Relaxed structures: P6/mmm ScB2(10-11) on Pm-3m LaSn3(100)

5 cells of ScB2(10-11) on 3 of LaSn3(100), with [2-1-1-3] along [010]; the film is strained by +1.8% and −3.8% in the plane and +0.3% along its normal. The learned potential PET-MAD placed the film on the substrate, for up to three pairs of terminations. DFT then relaxed up to 6 Å on each side of the interface, with the rest of the substrate held and the rest of the film rigid, and the same atoms of each slab alone.

The interface (60 B, 9 La, 30 Sc and 27 Sn atoms), relaxed in r2SCAN+rVV10:
126
Lattice="4.7812 0 0 0 14.3435 0 0 0 38.4" pbc="T T F"
La 4.77 0.001 6.605
Sn 2.377 2.389 6.604
La 4.77 4.783 6.605
Sn 2.377 7.17 6.604
La 4.77 9.564 6.605
Sn 2.377 11.951 6.604
Sn 2.391 0.004 8.86
Sn 0.001 2.393 8.863
Sn 2.391 4.785 8.86
Sn 0.001 7.174 8.863
Sn 2.391 9.566 8.86
Sn 0.001 11.956 8.863
La 0 0 11.2
Sn 2.391 2.391 11.2
La 0 4.781 11.2
Sn 2.391 7.172 11.2
La 0 9.562 11.2
Sn 2.391 11.953 11.2
Sn 2.391 0 13.59
Sn 0 2.391 13.59
Sn 2.391 4.781 13.59
Sn 0 7.172 13.59
Sn 2.391 9.562 13.59
Sn 0 11.953 13.59
Sn 2.362 7.218 15.717
La 0.039 0.039 15.826
Sn 2.398 2.371 15.793
Sn 2.409 11.959 15.834
La 4.767 4.718 16.022
La 4.778 9.645 16.429
Sn 2.568 0.155 18.219
Sn 4.026 6.938 18.411
Sn 4.739 2.336 18.504
Sn 2.238 4.445 18.482
Sn 0.164 12.594 18.513
Sn 2.273 9.313 18.887
B 0.39 1.687 20.743
B 2.385 7.408 20.745
B 1.431 4.539 20.757
B 3.313 10.292 20.788
B 4.216 13.148 20.752
Sc 2.784 2.435 20.871
Sc 3.815 5.326 20.922
Sc 4.748 8.241 20.908
Sc 0.907 11.082 20.947
Sc 1.805 13.939 20.957
B 1.387 6.15 21.314
B 4.21 0.402 21.355
B 0.411 3.292 21.365
B 2.331 9.007 21.374
B 3.255 11.887 21.365
B 0.288 6.516 22.747
B 3.13 0.771 22.758
B 4.101 3.646 22.754
B 1.225 9.376 22.774
B 2.168 12.252 22.772
Sc 0.742 1.572 23.108
Sc 1.716 4.443 23.128
Sc 2.672 7.304 23.128
Sc 3.619 10.18 23.133
Sc 4.561 13.044 23.138
B 3.098 2.382 23.462
B 4.065 5.252 23.466
B 0.234 8.114 23.466
B 1.183 10.986 23.477
B 2.133 13.858 23.481
B 2.029 2.738 24.913
B 2.991 5.608 24.918
B 3.943 8.473 24.915
B 0.116 11.343 24.922
B 1.072 14.214 24.924
Sc 3.442 0.674 25.26
Sc 4.401 3.542 25.258
Sc 0.578 6.409 25.259
Sc 1.534 9.275 25.258
Sc 2.486 12.149 25.265
B 1.027 1.478 25.63
B 1.983 4.347 25.63
B 2.939 7.216 25.63
B 3.896 10.084 25.63
B 0.071 12.953 25.63
B 4.739 1.834 27.073
B 0.914 4.703 27.073
B 1.871 7.571 27.073
B 2.827 10.44 27.073
B 3.783 13.309 27.073
Sc 2.336 2.638 27.426
Sc 3.292 5.506 27.426
Sc 4.248 8.375 27.426
Sc 0.424 11.244 27.426
Sc 1.38 14.112 27.426
B 3.738 0.574 27.779
B 4.695 3.443 27.779
B 0.87 6.312 27.779
B 1.826 9.181 27.779
B 2.782 12.049 27.779
B 2.689 0.924 29.239
B 3.645 3.792 29.239
B 4.601 6.661 29.239
B 0.777 9.53 29.239
B 1.733 12.398 29.239
Sc 0.276 1.73 29.532
Sc 1.232 4.598 29.532
Sc 2.188 7.467 29.532
Sc 3.145 10.336 29.532
Sc 4.101 13.205 29.532
B 2.662 2.527 29.946
B 3.618 5.395 29.946
B 4.575 8.264 29.946
B 0.75 11.133 29.946
B 1.706 14.002 29.946
B 0.582 0.033 31.42
B 1.538 2.902 31.42
B 2.494 5.77 31.42
B 3.45 8.639 31.42
B 4.407 11.508 31.42
Sc 2.97 0.832 31.793
Sc 3.926 3.7 31.793
Sc 0.102 6.569 31.793
Sc 1.058 9.438 31.793
Sc 2.014 12.306 31.793
B 0.509 1.65 31.885
B 1.466 4.519 31.885
B 2.422 7.388 31.885
B 3.378 10.257 31.885
B 4.334 13.125 31.885

The strained slab of P6/mmm ScB2(10-11) alone (60 B and 30 Sc atoms), relaxed in r2SCAN+rVV10:
90
Lattice="4.7812 0 0 0 14.3435 0 0 0 25.6" pbc="T T F"
B 0.494 1.675 7.268
Sc 2.816 2.494 7.35
B 1.45 4.543 7.268
Sc 3.772 5.362 7.35
B 2.406 7.412 7.268
Sc 4.728 8.231 7.35
B 3.362 10.28 7.268
Sc 0.903 11.1 7.35
B 4.319 13.149 7.268
Sc 1.859 13.969 7.35
B 4.245 0.422 7.753
B 0.42 3.291 7.753
B 1.376 6.16 7.753
B 2.333 9.028 7.753
B 3.289 11.897 7.753
B 3.102 0.804 9.2
B 4.058 3.673 9.2
B 0.233 6.542 9.2
B 1.19 9.411 9.2
B 2.146 12.279 9.2
Sc 0.728 1.597 9.601
Sc 1.684 4.465 9.601
Sc 2.64 7.334 9.601
Sc 3.596 10.203 9.601
Sc 4.553 13.071 9.601
B 3.081 2.406 9.909
B 4.038 5.274 9.909
B 0.213 8.143 9.909
B 1.169 11.012 9.909
B 2.125 13.88 9.909
B 2.019 2.76 11.367
B 2.976 5.628 11.367
B 3.932 8.497 11.367
B 0.107 11.366 11.367
B 1.063 14.234 11.367
Sc 3.435 0.694 11.704
Sc 4.391 3.563 11.704
Sc 0.566 6.431 11.704
Sc 1.523 9.3 11.704
Sc 2.479 12.169 11.704
B 1.019 1.498 12.079
B 1.976 4.367 12.079
B 2.932 7.235 12.079
B 3.888 10.104 12.079
B 0.063 12.973 12.079
B 4.732 1.854 13.523
B 0.907 4.723 13.523
B 1.863 7.591 13.523
B 2.819 10.46 13.523
B 3.775 13.329 13.523
Sc 2.329 2.657 13.876
Sc 3.285 5.526 13.876
Sc 4.241 8.395 13.876
Sc 0.416 11.263 13.876
Sc 1.372 14.132 13.876
B 3.731 0.594 14.229
B 4.687 3.463 14.229
B 0.862 6.332 14.229
B 1.818 9.2 14.229
B 2.775 12.069 14.229
B 2.682 0.943 15.688
B 3.638 3.812 15.688
B 4.594 6.681 15.688
B 0.769 9.55 15.688
B 1.725 12.418 15.688
Sc 0.269 1.75 15.981
Sc 1.225 4.618 15.981
Sc 2.181 7.487 15.981
Sc 3.137 10.356 15.981
Sc 4.093 13.224 15.981
B 2.655 2.546 16.396
B 3.611 5.415 16.396
B 4.567 8.284 16.396
B 0.742 11.153 16.396
B 1.699 14.021 16.396
B 0.574 0.053 17.87
B 1.53 2.922 17.87
B 2.487 5.79 17.87
B 3.443 8.659 17.87
B 4.399 11.528 17.87
Sc 2.963 0.851 18.242
Sc 3.919 3.72 18.242
Sc 0.094 6.589 18.242
Sc 1.05 9.457 18.242
Sc 2.006 12.326 18.242
B 0.502 1.67 18.334
B 1.458 4.539 18.334
B 2.414 7.408 18.334
B 3.37 10.276 18.334
B 4.327 13.145 18.334

The interface (60 B, 9 La, 30 Sc and 27 Sn atoms), relaxed in r2SCAN+rVV10:
126
Lattice="4.7812 0 0 0 14.3435 0 0 0 40.32" pbc="T T F"
Sn 4.775 2.398 7.378
Sn 2.395 4.755 7.372
Sn 4.775 7.18 7.378
Sn 2.395 9.536 7.372
Sn 4.775 11.961 7.378
Sn 2.395 14.317 7.372
Sn 2.393 2.389 9.495
Sn 2.393 7.17 9.495
Sn 2.393 11.951 9.495
La 4.778 0 9.994
La 4.778 4.781 9.994
La 4.778 9.562 9.994
Sn 2.391 0 12.243
Sn 0 2.391 12.243
Sn 2.391 4.781 12.243
Sn 0 7.172 12.243
Sn 2.391 9.562 12.243
Sn 0 11.953 12.243
La 0 0 14.633
Sn 2.391 2.391 14.633
La 0 4.781 14.633
Sn 2.391 7.172 14.633
La 0 9.562 14.633
Sn 2.391 11.953 14.633
Sn 2.457 0.046 16.985
Sn 2.294 4.654 17.04
Sn 4.726 7.159 17.029
Sn 2.44 9.658 17.05
Sn 0.066 11.943 17.019
Sn 4.761 2.389 17.078
Sn 2.321 7.179 19.021
La 0.188 14.235 19.313
La 0.142 9.638 19.449
La 4.469 4.758 19.456
Sn 2.53 11.915 19.675
Sn 2.343 2.364 20.138
B 2.479 0.698 21.909
B 1.444 12.172 21.881
B 3.481 3.547 21.973
B 4.455 6.395 21.968
Sc 1.979 7.228 22.021
B 0.59 9.268 22.038
Sc 0.065 1.538 22.176
Sc 1.097 4.365 22.239
Sc 2.887 10.083 22.158
Sc 3.848 12.941 22.161
B 1.403 13.794 22.436
B 3.436 5.166 22.511
B 4.359 8.013 22.516
B 0.492 10.883 22.507
B 2.467 2.293 22.622
B 1.344 2.658 23.993
B 2.3 5.545 23.974
B 3.235 8.389 23.952
B 4.169 11.265 23.951
B 0.366 14.139 23.956
Sc 2.75 0.578 24.32
Sc 3.733 3.466 24.35
Sc 4.685 6.328 24.349
Sc 1.787 12.068 24.308
Sc 0.845 9.191 24.363
B 0.335 1.393 24.681
B 1.309 4.271 24.694
B 2.26 7.133 24.673
B 3.193 10.003 24.669
B 4.146 12.876 24.659
B 4.054 1.749 26.123
B 0.238 4.622 26.13
B 1.191 7.487 26.124
B 2.137 10.361 26.119
B 3.093 13.225 26.117
Sc 1.648 2.553 26.475
Sc 2.609 5.426 26.473
Sc 3.561 8.293 26.464
Sc 4.509 11.159 26.46
Sc 0.684 14.025 26.462
B 3.054 0.491 26.836
B 4.01 3.359 26.836
B 0.185 6.228 26.836
B 1.141 9.097 26.836
B 2.097 11.965 26.836
B 1.985 0.847 28.279
B 2.941 3.715 28.279
B 3.897 6.584 28.279
B 0.072 9.453 28.279
B 1.029 12.321 28.279
Sc 4.363 1.65 28.632
Sc 0.538 4.519 28.632
Sc 1.494 7.388 28.632
Sc 2.45 10.256 28.632
Sc 3.406 13.125 28.632
B 1.94 2.456 28.985
B 2.896 5.324 28.985
B 3.853 8.193 28.985
B 0.028 11.062 28.985
B 0.984 13.931 28.985
B 0.891 2.805 30.445
B 1.847 5.673 30.445
B 2.803 8.542 30.445
B 3.76 11.411 30.445
B 4.716 14.28 30.445
Sc 2.303 0.742 30.738
Sc 3.259 3.611 30.738
Sc 4.215 6.48 30.738
Sc 0.39 9.348 30.738
Sc 1.347 12.217 30.738
B 4.689 1.539 31.152
B 0.864 4.408 31.152
B 1.82 7.277 31.152
B 2.777 10.145 31.152
B 3.733 13.014 31.152
B 3.565 1.914 32.626
B 4.521 4.783 32.626
B 0.696 7.652 32.626
B 1.652 10.521 32.626
B 2.608 13.389 32.626
Sc 1.172 2.713 32.999
Sc 2.128 5.582 32.999
Sc 3.084 8.45 32.999
Sc 4.041 11.319 32.999
Sc 0.216 14.188 32.999
B 2.536 0.663 33.091
B 3.492 3.532 33.091
B 4.449 6.4 33.091
B 0.624 9.269 33.091
B 1.58 12.138 33.091
